Relaxed structures: Fm-3m LiF(100) on P-4m2 Ga2AsP(001) [zincblende (100)]

4 cells of LiF(100) on 2 of Ga2AsP(001), with [01-1] along [110]; the film is strained by −1.4% and −1.4% in the plane and +1.2% along its normal. The learned potential PET-MAD placed the film on the substrate, for up to three pairs of terminations. DFT then relaxed up to 6 Å on each side of the interface, with the rest of the substrate held and the rest of the film rigid, and the same atoms of each slab alone.

The interface (8 As, 36 F, 16 Ga, 36 Li and 8 P atoms), relaxed in r2SCAN+rVV10:
104
Lattice="3.9122 3.9122 0 -3.9122 3.9122 0 0 0 51.84" pbc="T T F"
Ga -1.956 3.915 6.523
As 0.32 3.918 6.637
As 3.59 3.916 6.642
Ga -0.001 1.961 8.165
Ga 0.001 5.872 8.168
P -1.954 1.963 9.542
P -1.957 5.862 9.542
Ga -1.956 3.912 10.873
Ga 1.956 3.912 10.873
As 0 0 12.312
As 0 3.912 12.312
Ga 0 1.956 13.751
Ga 0 5.868 13.751
P -1.956 1.956 15.092
P 1.956 1.956 15.092
Ga -1.956 3.912 16.434
Ga 1.956 3.912 16.434
As 0 0 17.873
As 0 3.912 17.873
Ga 0 1.956 19.312
Ga 0 5.868 19.312
P -1.956 1.956 20.654
P 1.956 1.956 20.654
Ga -1.955 3.912 21.999
Ga 1.957 3.912 21.997
As -3.911 3.911 23.435
As 0.002 3.911 23.435
Ga 0.003 1.955 24.889
Ga 0.003 5.867 24.889
P -1.953 2.171 26.3
P -1.953 5.65 26.299
Ga 1.962 3.91 26.729
F 1.976 3.908 28.945
Li -1.936 2.014 29.176
Li -1.936 5.799 29.174
F 0.02 1.951 29.291
Li -3.836 3.907 29.317
F -1.936 3.907 29.35
Li -0.036 3.907 29.323
F 0.02 5.862 29.291
Li 0.021 1.949 31.243
Li 0.021 5.862 31.243
Li -1.936 3.905 31.275
F 0.042 3.906 31.275
Li 1.978 3.906 31.348
F 1.977 5.84 31.273
F -1.935 5.884 31.273
F 0.001 7.818 31.275
F 0.022 1.949 33.285
Li -1.934 1.951 33.282
Li -3.887 3.905 33.289
F -1.934 3.905 33.277
Li 0.019 3.905 33.288
F 1.978 3.906 33.291
Li -1.935 5.859 33.281
F 0.022 5.862 33.285
F -1.934 1.949 35.287
Li 0.023 1.949 35.287
F -3.89 3.905 35.287
Li -1.934 3.905 35.287
F 0.023 3.905 35.287
Li 1.979 3.905 35.287
F -1.934 5.861 35.287
Li 0.023 5.861 35.287
Li -1.934 1.949 37.294
F 0.023 1.949 37.294
Li -3.89 3.905 37.294
F -1.934 3.905 37.294
Li 0.023 3.905 37.294
F 1.979 3.905 37.294
Li -1.934 5.861 37.294
F 0.023 5.861 37.294
F -1.934 1.949 39.3
Li 0.023 1.949 39.3
F -3.89 3.905 39.3
Li -1.934 3.905 39.3
F 0.023 3.905 39.3
Li 1.979 3.905 39.3
F -1.934 5.861 39.3
Li 0.023 5.861 39.3
Li -1.934 1.949 41.306
F 0.023 1.949 41.306
Li -3.89 3.905 41.306
F -1.934 3.905 41.306
Li 0.023 3.905 41.306
F 1.979 3.905 41.306
Li -1.934 5.861 41.306
F 0.023 5.861 41.306
F -1.931 1.949 43.315
Li 0.027 1.949 43.324
F -3.888 3.905 43.315
Li -1.929 3.905 43.324
F 0.025 3.905 43.315
Li 1.983 3.905 43.324
F -1.931 5.861 43.315
Li 0.027 5.862 43.324
Li -1.93 1.947 45.276
Li -3.886 3.903 45.276
Li 0.026 3.903 45.276
Li -1.93 5.86 45.276
F 0.025 1.949 45.358
F -1.931 3.906 45.358
F 1.982 3.906 45.358
F 0.025 5.862 45.358

The strained slab of Fm-3m LiF(100) alone (36 F and 36 Li atoms), relaxed in r2SCAN+rVV10:
72
Lattice="3.9122 3.9122 0 -3.9122 3.9122 0 0 0 30.24" pbc="T T F"
Li -1.927 1.944 7.128
F 0.029 1.946 7.069
Li -3.883 3.9 7.128
F -1.927 3.902 7.069
Li 0.03 3.9 7.128
F 1.985 3.902 7.069
Li -1.927 5.856 7.128
F 0.029 5.858 7.069
F -1.927 1.946 9.102
Li 0.028 1.945 9.089
F -3.884 3.902 9.102
Li -1.928 3.901 9.089
F 0.029 3.902 9.102
Li 1.984 3.901 9.089
F -1.927 5.858 9.102
Li 0.028 5.857 9.089
Li -1.929 1.946 11.106
F 0.028 1.946 11.105
Li -3.885 3.902 11.106
F -1.928 3.902 11.105
Li 0.027 3.902 11.106
F 1.984 3.902 11.105
Li -1.929 5.858 11.106
F 0.028 5.858 11.105
F -1.929 1.947 13.115
Li 0.027 1.947 13.115
F -3.885 3.903 13.115
Li -1.929 3.903 13.115
F 0.027 3.903 13.115
Li 1.983 3.903 13.115
F -1.929 5.859 13.115
Li 0.027 5.859 13.115
Li -1.929 1.947 15.121
F 0.027 1.947 15.121
Li -3.885 3.903 15.121
F -1.929 3.903 15.121
Li 0.027 3.903 15.121
F 1.983 3.903 15.121
Li -1.929 5.859 15.121
F 0.027 5.859 15.121
F -1.929 1.947 17.128
Li 0.027 1.947 17.128
F -3.885 3.903 17.128
Li -1.929 3.903 17.128
F 0.027 3.903 17.128
Li 1.983 3.903 17.128
F -1.929 5.859 17.128
Li 0.027 5.859 17.128
Li -1.929 1.947 19.134
F 0.027 1.947 19.134
Li -3.885 3.903 19.134
F -1.929 3.903 19.134
Li 0.027 3.903 19.134
F 1.983 3.903 19.134
Li -1.929 5.859 19.134
F 0.027 5.859 19.134
F -1.927 1.947 21.143
F -3.883 3.903 21.143
F 0.029 3.903 21.143
F -1.927 5.859 21.143
Li 0.031 1.947 21.152
Li -1.925 3.903 21.152
Li 1.987 3.903 21.152
Li 0.031 5.859 21.152
Li -1.926 1.945 23.104
Li -3.882 3.901 23.104
Li 0.03 3.901 23.104
Li -1.926 5.857 23.104
F 0.03 1.947 23.186
F -1.926 3.903 23.186
F 1.986 3.903 23.186
F 0.03 5.859 23.186

The interface (8 As, 36 F, 16 Ga, 36 Li and 8 P atoms), relaxed in r2SCAN+rVV10:
104
Lattice="3.9122 3.9122 0 -3.9122 3.9122 0 0 0 51.84" pbc="T T F"
Ga -0.003 5.868 6.512
P -1.734 1.958 6.626
P 1.727 1.96 6.628
Ga -1.958 3.914 8.054
Ga 1.952 3.914 8.057
As -0.003 0.003 9.517
As -0.002 3.91 9.518
Ga 0 1.956 10.942
Ga 0 5.868 10.942
P -1.956 1.956 12.283
P 1.956 1.956 12.283
Ga -1.956 3.912 13.625
Ga 1.956 3.912 13.625
As 0 0 15.064
As 0 3.912 15.064
Ga 0 1.956 16.503
Ga 0 5.868 16.503
P -1.956 1.956 17.845
P 1.956 1.956 17.845
Ga -1.956 3.912 19.186
Ga 1.956 3.912 19.186
As 0 0 20.625
As 0 3.912 20.625
Ga 0.002 1.956 22.057
Ga 0.001 5.868 22.071
P -1.942 1.956 23.4
P 1.946 1.957 23.401
Ga -1.953 3.912 24.752
Ga 1.959 3.913 24.752
As 0.003 4.223 26.266
As 0.003 7.516 26.267
Ga 0.006 1.957 26.692
F 0.024 1.959 28.975
Li 0.025 3.968 29.227
Li 0.024 7.777 29.228
F -1.933 3.916 29.317
F 1.98 3.917 29.317
Li -1.882 5.872 29.332
Li 1.93 5.872 29.338
F 0.024 5.872 29.371
F 0.025 0.026 31.298
F -1.911 1.96 31.302
F 1.96 1.96 31.3
Li -1.931 3.917 31.267
F 0.025 3.894 31.298
Li 1.98 3.915 31.271
Li 0.023 5.873 31.298
Li 0.026 1.96 31.37
Li -1.934 1.96 33.306
F 0.026 1.96 33.316
Li -3.886 3.914 33.308
F -1.931 3.917 33.311
Li 0.025 3.919 33.307
F 1.982 3.916 33.31
Li -1.927 5.872 33.312
F 0.026 5.873 33.302
F -1.93 1.961 35.312
Li 0.027 1.961 35.312
F -3.886 3.917 35.312
Li -1.93 3.917 35.312
F 0.027 3.917 35.312
Li 1.983 3.917 35.312
F -1.93 5.873 35.312
Li 0.027 5.873 35.312
Li -1.93 1.961 37.318
F 0.027 1.961 37.318
Li -3.886 3.917 37.318
F -1.93 3.917 37.318
Li 0.027 3.917 37.318
F 1.983 3.917 37.318
Li -1.93 5.873 37.318
F 0.027 5.873 37.318
F -1.93 1.961 39.325
Li 0.027 1.961 39.325
F -3.886 3.917 39.325
Li -1.93 3.917 39.325
F 0.027 3.917 39.325
Li 1.983 3.917 39.325
F -1.93 5.873 39.325
Li 0.027 5.873 39.325
Li -1.93 1.961 41.331
F 0.027 1.961 41.331
Li -3.886 3.917 41.331
F -1.93 3.917 41.331
Li 0.027 3.917 41.331
F 1.983 3.917 41.331
Li -1.93 5.873 41.331
F 0.027 5.873 41.331
F -1.928 1.961 43.34
Li 0.031 1.961 43.349
F -3.884 3.917 43.34
Li -1.925 3.917 43.349
F 0.029 3.917 43.34
Li 1.987 3.917 43.349
F -1.928 5.873 43.34
Li 0.031 5.873 43.349
Li -1.926 1.959 45.301
Li -3.882 3.915 45.301
Li 0.03 3.915 45.301
Li -1.926 5.871 45.301
F 0.029 1.961 45.383
F -1.927 3.917 45.383
F 1.985 3.917 45.383
F 0.029 5.873 45.383
